Relaxed structures from a DFT study of atomic H adsorbed on Si-terminated CoSi2(111) precovered with 5.4 SiCl per nm²

They can include metastable forms and reference structures, such as a clean host or a free molecule. Learned potentials proposed many of the starting structures, and made any amorphous part.

A slab (Cl6Co36HSi78), relaxed in rev-vdW-DF2 with the first 54 atoms held:
121
Lattice="11.3475 0 0 -5.6737 9.8272 0 0 0 27.5" pbc="T T F"
Si 0 2.184 6
Si 3.783 2.184 6
Si 7.565 2.184 6
Si -1.891 5.46 6
Si 1.891 5.46 6
Si 5.674 5.46 6
Si -3.782 8.735 6
Si 0 8.735 6
Si 3.783 8.735 6
Co 1.891 1.092 6.772
Co 5.674 1.092 6.772
Co 9.456 1.092 6.772
Co 0 4.368 6.772
Co 3.783 4.368 6.772
Co 7.565 4.368 6.772
Co -1.891 7.643 6.772
Co 1.891 7.643 6.772
Co 5.674 7.643 6.772
Si 0 0 7.544
Si 3.783 0 7.544
Si 7.565 0 7.544
Si -1.891 3.276 7.544
Si 1.891 3.276 7.544
Si 5.674 3.276 7.544
Si -3.783 6.552 7.544
Si 0 6.552 7.544
Si 3.783 6.552 7.544
Si 1.891 1.092 9.088
Si 5.674 1.092 9.088
Si 9.456 1.092 9.088
Si 0 4.368 9.088
Si 3.783 4.368 9.088
Si 7.565 4.368 9.088
Si -1.891 7.643 9.088
Si 1.891 7.643 9.088
Si 5.674 7.643 9.088
Co 0 0 9.861
Co 3.783 0 9.861
Co 7.565 0 9.861
Co -1.891 3.276 9.861
Co 1.891 3.276 9.861
Co 5.674 3.276 9.861
Co -3.783 6.552 9.861
Co 0 6.552 9.861
Co 3.783 6.552 9.861
Si 0 2.184 10.633
Si 3.783 2.184 10.633
Si 7.565 2.184 10.633
Si -1.891 5.46 10.633
Si 1.891 5.46 10.633
Si 5.674 5.46 10.633
Si -3.782 8.735 10.633
Si 0 8.735 10.633
Si 3.783 8.735 10.633
Si 7.565 -0.001 12.174
Si -1.888 3.276 12.176
Si 1.883 3.279 12.178
Si 5.666 3.277 12.182
Si -0.006 6.549 12.17
Si -3.787 6.56 12.171
Si 3.779 6.558 12.173
Si -1.897 9.821 12.175
Si 5.667 9.826 12.177
Co 3.769 2.179 12.935
Co 7.567 2.19 12.946
Co 1.884 5.464 12.948
Co -0.001 8.727 12.944
Co 0.002 2.18 12.967
Co -1.897 5.462 12.958
Co 5.671 5.465 12.954
Co -3.789 8.739 12.968
Co 3.782 8.737 12.975
Si 1.887 1.094 13.739
Si 5.665 1.094 13.698
Si 9.45 1.096 13.722
Si -0.009 4.373 13.714
Si 3.774 4.366 13.707
Si 7.559 4.372 13.719
Si -1.897 7.646 13.716
Si 1.888 7.644 13.721
Si 5.669 7.645 13.732
Si 0.007 2.194 15.244
Si 3.762 2.187 15.211
Si 7.528 2.202 15.221
Si -1.913 5.475 15.226
Si 1.876 5.459 15.221
Si 5.652 5.45 15.229
Si -0.002 8.739 15.208
Si 3.761 8.742 15.246
Si -3.785 8.756 15.239
Co 5.64 1.102 16.024
Co 3.762 4.354 16.042
Co 9.427 1.114 16.104
Co -0.016 4.376 16.104
Co 7.534 4.373 16.114
Co 1.875 7.646 16.123
Co 5.662 7.646 16.121
Co -1.907 7.678 16.11
Co 1.876 1.112 16.152
Si 0.016 0.043 16.707
Si 3.816 0.031 16.66
Si 7.458 0.058 16.719
Si 9.433 3.245 16.674
Si 1.899 3.308 16.662
Si 5.621 3.256 16.664
Si 3.767 6.454 16.733
Si 0.019 6.585 16.676
Si 7.512 6.581 16.682
H 2.555 0.763 17.567
Si 9.421 0.376 18.202
Si -0.66 4.749 18.21
Si 8.182 4.749 18.215
Si -1.907 6.93 18.208
Si 2.521 8.031 18.211
Si 5.009 8.028 18.211
Cl 9.447 1.238 20.07
Cl 0.147 4.3 20.052
Cl 7.388 4.308 20.063
Cl 1.771 7.615 20.082
Cl 5.771 7.645 20.084
Cl -1.904 7.848 20.052

A slab (Cl6Co36HSi78), relaxed in rev-vdW-DF2 with the first 54 atoms held:
121
Lattice="11.3475 0 0 -5.6737 9.8272 0 0 0 27.5" pbc="T T F"
Si 0 2.184 6
Si 3.783 2.184 6
Si 7.565 2.184 6
Si -1.891 5.46 6
Si 1.891 5.46 6
Si 5.674 5.46 6
Si -3.782 8.735 6
Si 0 8.735 6
Si 3.783 8.735 6
Co 1.891 1.092 6.772
Co 5.674 1.092 6.772
Co 9.456 1.092 6.772
Co 0 4.368 6.772
Co 3.783 4.368 6.772
Co 7.565 4.368 6.772
Co -1.891 7.643 6.772
Co 1.891 7.643 6.772
Co 5.674 7.643 6.772
Si 0 0 7.544
Si 3.783 0 7.544
Si 7.565 0 7.544
Si -1.891 3.276 7.544
Si 1.891 3.276 7.544
Si 5.674 3.276 7.544
Si -3.783 6.552 7.544
Si 0 6.552 7.544
Si 3.783 6.552 7.544
Si 1.891 1.092 9.088
Si 5.674 1.092 9.088
Si 9.456 1.092 9.088
Si 0 4.368 9.088
Si 3.783 4.368 9.088
Si 7.565 4.368 9.088
Si -1.891 7.643 9.088
Si 1.891 7.643 9.088
Si 5.674 7.643 9.088
Co 0 0 9.861
Co 3.783 0 9.861
Co 7.565 0 9.861
Co -1.891 3.276 9.861
Co 1.891 3.276 9.861
Co 5.674 3.276 9.861
Co -3.783 6.552 9.861
Co 0 6.552 9.861
Co 3.783 6.552 9.861
Si 0 2.184 10.633
Si 3.783 2.184 10.633
Si 7.565 2.184 10.633
Si -1.891 5.46 10.633
Si 1.891 5.46 10.633
Si 5.674 5.46 10.633
Si -3.782 8.735 10.633
Si 0 8.735 10.633
Si 3.783 8.735 10.633
Si -1.882 3.282 12.17
Si 1.894 3.272 12.184
Si 5.687 3.273 12.184
Si 0.008 6.549 12.175
Si -3.776 6.551 12.174
Si 3.791 6.552 12.185
Si -1.885 9.81 12.178
Si 1.9 9.82 12.179
Si 5.677 9.819 12.183
Co -0.006 2.184 12.936
Co 3.79 2.175 12.924
Co 7.588 2.189 12.939
Co 1.899 5.458 12.948
Co -1.885 5.462 12.955
Co 5.683 5.46 12.954
Co -3.779 8.722 12.963
Co 0.008 8.721 12.961
Co 3.79 8.73 12.977
Si 1.894 1.091 13.681
Si 5.68 1.091 13.679
Si 9.461 1.09 13.725
Si 0 4.369 13.712
Si 3.787 4.357 13.71
Si 7.572 4.37 13.719
Si -1.888 7.645 13.733
Si 1.892 7.64 13.736
Si 5.682 7.641 13.741
Si 0.002 2.195 15.213
Si 3.781 2.161 15.228
Si 7.559 2.195 15.216
Si 1.893 5.447 15.229
Si 5.67 5.447 15.234
Si -1.894 5.47 15.227
Si 3.78 8.737 15.255
Si -3.756 8.76 15.26
Si -0.032 8.76 15.258
Co 1.879 1.117 15.97
Co 5.683 1.115 15.967
Co 3.779 4.355 16.034
Co 9.455 1.103 16.113
Co 0.001 4.366 16.097
Co 7.556 4.365 16.106
Co 1.88 7.636 16.115
Co 5.677 7.637 16.122
Co -1.896 7.657 16.115
Si 0.092 0.06 16.726
Si 7.47 0.058 16.722
Si 9.453 3.236 16.676
Si 1.918 3.255 16.65
Si 5.637 3.253 16.654
Si 3.778 6.45 16.743
Si 0.029 6.572 16.677
Si 7.53 6.572 16.68
Si 3.78 0.071 16.815
Si 9.45 0.359 18.201
Si -0.635 4.729 18.209
Si 8.199 4.732 18.214
Si -1.893 6.905 18.221
Si 2.518 8.02 18.206
Si 5.029 8.023 18.21
H 3.781 0.2 18.315
Cl 0.172 4.262 20.043
Cl 9.448 1.216 20.071
Cl 7.397 4.269 20.051
Cl 1.78 7.594 20.08
Cl 5.768 7.595 20.083
Cl -1.887 7.709 20.115
